Relaxed structures: In0.4375Ga0.5625As/In0.6875Al0.3125P on In0.5625Ga0.4375P(001)

Each layer is strained to the substrate's lattice, and an alloy is one quasirandom cell.

Bulk In0.4375Ga0.5625As, strained in its (001) plane (16 As, 9 Ga and 7 In atoms), relaxed in r2SCAN+rVV10:
32
Lattice="8.0441 0 0 0 8.0441 0 0 0 11.9808" pbc="T T T"
Ga 4.06 4.054 0.814
In 8.007 4.061 0.799
Ga 4.063 8.003 0.819
In 8.01 8.002 0.796
As 2.11 4.127 2.25
As 2.101 7.939 2.271
As 5.931 4.021 2.364
As 5.949 8.043 2.384
In 2.056 2.024 3.771
Ga 5.978 2.024 3.781
Ga 2.063 6.019 3.763
Ga 5.987 6.019 3.772
As 0.002 5.952 5.106
As 7.937 2.104 5.217
As 4.025 6.032 5.238
As 4.123 2.005 5.348
Ga 4.05 4.053 6.684
Ga 8 4.065 6.669
Ga 4.062 8.006 6.692
In 8.008 8.014 6.691
As 2.012 4.023 8.024
As 2.12 0.003 8.121
As 6.012 4.127 8.146
As 5.924 7.945 8.242
In 2.082 2.038 9.708
In 5.972 2.036 9.714
In 2.072 6.008 9.702
Ga 5.973 6.013 9.706
As 7.942 6.03 11.104
As 0.008 2.012 11.227
As 4.128 6.016 11.324
As 4.027 2.017 11.448

Bulk In0.6875Al0.3125P, strained in its (001) plane (5 Al, 11 In and 16 P atoms), relaxed in r2SCAN+rVV10:
32
Lattice="8.0441 0 0 0 8.0441 0 0 0 11.6246" pbc="T T T"
In 4.038 4.042 0.638
In 8.029 4.043 0.639
Al 4.038 8.026 0.649
In 8.029 8.022 0.643
P 2.121 -0.001 2.057
P 2.012 4.02 2.126
P 5.922 8.033 2.084
P 6.033 4.028 2.153
In 2.049 2.003 3.633
In 5.996 2.002 3.639
In 2.051 6.039 3.627
In 5.997 6.039 3.633
P 0.001 2.001 5.115
P 8.038 6.044 5.088
P 4.022 2.111 5.232
P 4.034 5.931 5.205
Al 4.038 4.038 6.627
In 8.023 4.038 6.625
In 4.042 8.029 6.617
In 8.02 8.03 6.62
P 2.119 4.124 8.022
P 5.919 4.023 8.11
P 2.01 7.943 8.086
P 6.03 0.002 8.175
In 2.047 2.018 9.445
Al 5.997 2.013 9.449
Al 2.044 6.031 9.443
Al 6.001 6.033 9.446
P 0.002 6.021 10.689
P 7.944 2.021 10.777
P 4.022 6.133 10.805
P 4.124 1.911 10.894

A superlattice of the two layers (6 Al, 24 As, 14 Ga, 28 In and 24 P atoms), relaxed in r2SCAN:
96
Lattice="8.0441 0 0 0 8.0441 0 0 0 35.4067" pbc="T T T"
Ga 4.029 4.031 0.806
In 8.022 4.031 0.782
In 8.025 8.035 0.841
Ga 4.029 8.034 0.868
As 5.929 4.016 2.332
As 2.102 4.098 2.267
As 2.093 7.968 2.33
As 5.941 0.008 2.391
In 2.051 2.035 3.823
Ga 5.975 2.034 3.777
Ga 2.06 6.009 3.758
Ga 5.986 6.012 3.751
As 8.04 5.951 5.096
As 7.92 2.106 5.229
As 4.029 6.027 5.225
As 4.135 2.008 5.358
Ga 4.052 4.058 6.678
Ga 7.995 4.071 6.659
Ga 4.067 8 6.686
In 8.007 8.01 6.689
As 2.011 4.027 8.004
As 2.124 0.003 8.115
As 6.014 4.129 8.13
As 5.926 7.942 8.239
In 2.088 2.05 9.691
In 5.979 2.045 9.697
In 2.074 6.002 9.688
Ga 5.977 6.003 9.689
As 7.942 6.009 11.084
As 0.013 2.032 11.21
As 4.134 6.001 11.296
As 4.035 2.035 11.425
Ga 4.07 8.001 12.734
In 8.007 8 12.72
Ga 4.069 4.06 12.798
In 8.005 4.065 12.791
As 2.117 4.138 14.235
As 2.109 7.924 14.16
As 5.944 8.036 14.295
As 5.931 4.023 14.37
In 2.065 1.981 15.672
Ga 5.97 1.979 15.733
Ga 2.073 6.062 15.714
Ga 5.982 6.058 15.74
As 0.013 6.054 17.044
As 7.961 1.993 17.111
As 4.019 6.143 17.205
As 4.097 1.897 17.273
In 4.03 4.035 18.719
In 8.037 4.039 18.681
In 8.036 8.029 18.742
Al 4.033 8.029 18.768
P 2.118 0 20.161
P 2.001 4.017 20.2
P 6.044 4.023 20.209
P 5.927 8.035 20.174
In 2.047 2.011 21.721
In 6 2.011 21.717
In 2.049 6.029 21.713
In 6.001 6.027 21.705
P 8.043 2.001 23.195
P 8.035 6.042 23.164
P 4.025 2.113 23.308
P 4.038 5.927 23.278
Al 4.04 4.038 24.7
In 8.022 4.038 24.698
In 4.044 8.027 24.69
In 8.019 8.028 24.694
P 2.118 4.125 26.084
P 6.032 0.002 26.248
P 5.921 4.023 26.175
P 2.009 7.943 26.156
In 2.042 2.023 27.507
Al 6.003 2.017 27.512
Al 2.04 6.026 27.505
Al 6.005 6.028 27.509
P 7.943 2.038 28.847
P 0.001 6.005 28.757
P 4.125 1.918 28.941
P 4.022 6.126 28.85
In 4.037 4.043 30.312
Al 4.037 8.025 30.299
In 8.028 8.022 30.307
In 8.027 4.045 30.365
P 2.127 8.042 31.697
P 5.915 8.03 31.725
P 2.036 4.023 31.829
P 6.005 4.031 31.86
In 2.075 1.975 33.295
In 5.966 1.972 33.304
In 2.08 6.069 33.297
In 5.971 6.07 33.308
P 0.001 1.982 34.72
P 8.042 6.062 34.708
P 4.018 1.99 34.944
P 4.033 6.054 34.931
